Relaxed surfaces of Zr3Ni6Al2 (P-6m2)

Miller indices refer to the conventional cell with roughly a = 4.0 Å, c = 11.3 Å. A slab's termination, or an adsorbate's site, needn't be the most stable one. Unless it was free, the lattice is the bulk crystal's, which may come from another functional.

A (0001) slab (2 Al, 6 Ni and 3 Zr atoms), relaxed in r2SCAN with the first 4 atoms held:
11
Lattice="4.0828 0 0 -2.0414 3.5358 0 0 0 24.7187" pbc="T T F"
Ni 2.041 1.179 11.524
Al 0 0 12.175
Ni 0 2.357 12.864
Zr 2.041 1.179 14.143
Ni 0 2.357 7.725
Al 0 0 8.187
Ni 2.041 1.179 8.796
Zr 0 2.357 10.2
Ni 0 0 15.812
Ni 0 2.357 15.754
Zr 2.041 1.179 17.034

A (0001) slab (2 Al, 6 Ni and 3 Zr atoms), relaxed in r2SCAN with the first 5 atoms held:
11
Lattice="4.0828 0 0 -2.0414 3.5358 0 0 0 24.4606" pbc="T T F"
Ni 2.041 1.179 10.119
Zr 0 2.357 11.461
Ni 2.041 1.179 12.804
Al 0 0 13.455
Ni 0 2.357 14.143
Zr 2.041 1.179 7.636
Ni 0 2.357 8.706
Al 0 0 9.469
Zr 2.041 1.179 15.478
Ni 0 2.357 16.738
Ni 0 0 16.778

A (10-13) slab (10 Al, 30 Ni and 15 Zr atoms), relaxed in r2SCAN with the first 20 atoms held:
55
Lattice="4.0828 0 0 2.0414 15.28 0 0 0 27.1251" pbc="T T F"
Ni 2.041 11.056 11.401
Ni 2.041 4.792 11.908
Ni 4.083 6.574 11.99
Ni 4.083 0.405 12.59
Zr 2.041 2.189 12.673
Al 4.083 14.398 12.986
Ni 2.041 9.42 13.098
Al 4.083 4.442 13.209
Zr 4.083 11.345 13.317
Ni 2.041 13.084 13.357
Zr 2.041 6.677 13.727
Ni 4.083 8.602 13.946
Ni 4.083 2.337 14.453
Ni 2.041 4.119 14.535
Ni 4.083 13.23 15.135
Zr 2.041 15.015 15.218
Al 2.041 11.944 15.531
Ni 4.083 6.965 15.643
Al 2.041 1.987 15.754
Zr 2.041 8.89 15.862
Ni 4.083 5.404 7.745
Al 2.041 4.102 7.846
Zr 2.041 7.221 7.786
Zr 2.041 1.063 8.163
Al 4.083 9.597 8.178
Ni 4.083 2.827 8.286
Zr 2.041 11.901 8.344
Ni 2.041 14.897 8.806
Ni 4.083 13.595 8.963
Ni 4.083 7.391 9.345
Ni 2.041 9.319 9.507
Ni 4.083 11.341 9.921
Ni 2.041 2.861 10.032
Zr 4.083 4.678 10.141
Al 4.083 1.541 10.389
Ni 2.041 0.213 10.71
Al 2.041 6.974 10.704
Zr 2.041 13.547 10.884
Zr 4.083 9.101 11.321
Ni 4.083 10.64 15.903
Zr 4.083 4.247 16.279
Ni 2.041 6.121 16.555
Ni 4.083 15.226 16.997
Ni 4.083 1.664 17.102
Ni 2.041 10.8 17.714
Zr 4.083 12.63 17.702
Al 4.083 9.611 18.202
Zr 4.083 6.6 18.251
Ni 2.041 8.282 18.288
Ni 2.041 4.669 18.409
Al 2.041 14.885 18.371
Zr 2.041 1.911 18.723
Ni 4.083 3.658 18.722
Ni 2.041 12.732 19.334
Ni 4.083 14.427 19.494

A (10-14) slab (10 Al, 30 Ni and 15 Zr atoms), relaxed in r2SCAN with the first 20 atoms held:
55
Lattice="4.0828 0 0 0 17.9163 0 0 0 25.0562" pbc="T T F"
Ni 2.041 14.088 10.604
Ni 0 9.649 10.655
Zr 2.041 5.25 10.758
Al 2.041 8.319 10.865
Ni 0 15.841 10.938
Ni 2.041 2.445 10.991
Ni 0 6.966 11.045
Zr 2.041 11.404 10.991
Al 0 13.558 11.841
Ni 2.041 0.585 12.438
Zr 2.041 15.696 12.671
Ni 2.041 6.858 12.826
Ni 0 11.297 12.774
Zr 0 2.459 12.928
Al 0 5.528 13.035
Ni 2.041 13.05 13.108
Ni 2.041 4.175 13.215
Zr 0 8.612 13.162
Ni 0 17.57 13.162
Al 2.041 10.766 14.012
Al 0 1.511 7.709
Zr 2.041 3.813 8.139
Zr 0 8.171 8.535
Al 0 11.137 8.609
Ni 0 17.118 8.558
Ni 2.041 12.41 8.676
Ni 2.041 6.706 8.788
Ni 2.041 1.114 8.904
Ni 0 5.393 8.934
Ni 2.041 9.822 8.898
Zr 0 14.18 8.937
Ni 0 3.012 9.571
Al 2.041 16.425 9.579
Zr 0 0.52 10.636
Ni 0 15.612 14.489
Zr 0 12.891 14.874
Ni 0 4.049 14.991
Ni 2.041 8.535 14.969
Zr 2.041 17.5 15.133
Al 2.041 2.695 15.155
Zr 2.041 5.806 15.347
Ni 0 10.234 15.306
Ni 0 1.382 15.379
Ni 2.041 14.712 15.368
Al 0 8.035 16.28
Zr 2.041 10.247 16.943
Ni 0 5.746 17.023
Ni 2.041 13.018 17.006
Ni 2.041 1.332 17.143
Zr 0 15.028 17.06
Ni 0 11.985 17.207
Zr 0 3.075 17.321
Ni 2.041 7.313 17.337
Al 0 0.091 17.544
Ni 2.041 16.693 17.474

A (10-12) slab (8 Al, 24 Ni and 12 Zr atoms), relaxed in r2SCAN with the first 18 atoms held:
44
Lattice="4.0828 0 0 0 13.0756 0 0 0 25.905" pbc="T T F"
Zr 0 2.057 10.634
Ni 2.041 8.76 10.74
Al 0 7.574 11.379
Ni 0 12.782 11.924
Ni 2.041 6.358 11.998
Ni 2.041 11.017 12.191
Zr 0 4.644 12.297
Ni 2.041 2.713 12.457
Ni 0 2.076 13.448
Zr 2.041 8.614 13.448
Al 0 10.928 13.535
Zr 2.041 0.145 13.608
Ni 0 6.847 13.714
Al 2.041 5.662 14.353
Ni 2.041 10.869 14.899
Ni 0 4.446 14.972
Ni 0 9.105 15.165
Zr 2.041 2.732 15.271
Al 0 1.624 7.562
Ni 0 6.21 7.713
Zr 2.041 12.285 7.674
Zr 2.041 3.768 7.945
Ni 0 10.597 7.949
Al 2.041 9.335 8.281
Ni 2.041 1.459 8.906
Ni 0 8.285 9.01
Ni 0 12.871 9.186
Ni 0 4.602 9.348
Zr 2.041 6.521 9.378
Ni 2.041 3.979 10.487
Zr 0 10.515 10.473
Al 2.041 12.836 10.618
Ni 0 0.752 15.394
Zr 0 6.778 16.382
Zr 0 11.327 16.523
Al 2.041 9.08 16.577
Ni 2.041 0.071 16.662
Ni 2.041 4.999 16.73
Al 0 3.94 17.428
Ni 2.041 2.666 17.769
Zr 0 1.026 17.894
Ni 0 9.031 17.863
Ni 2.041 7.195 17.954
Ni 2.041 11.002 18.044
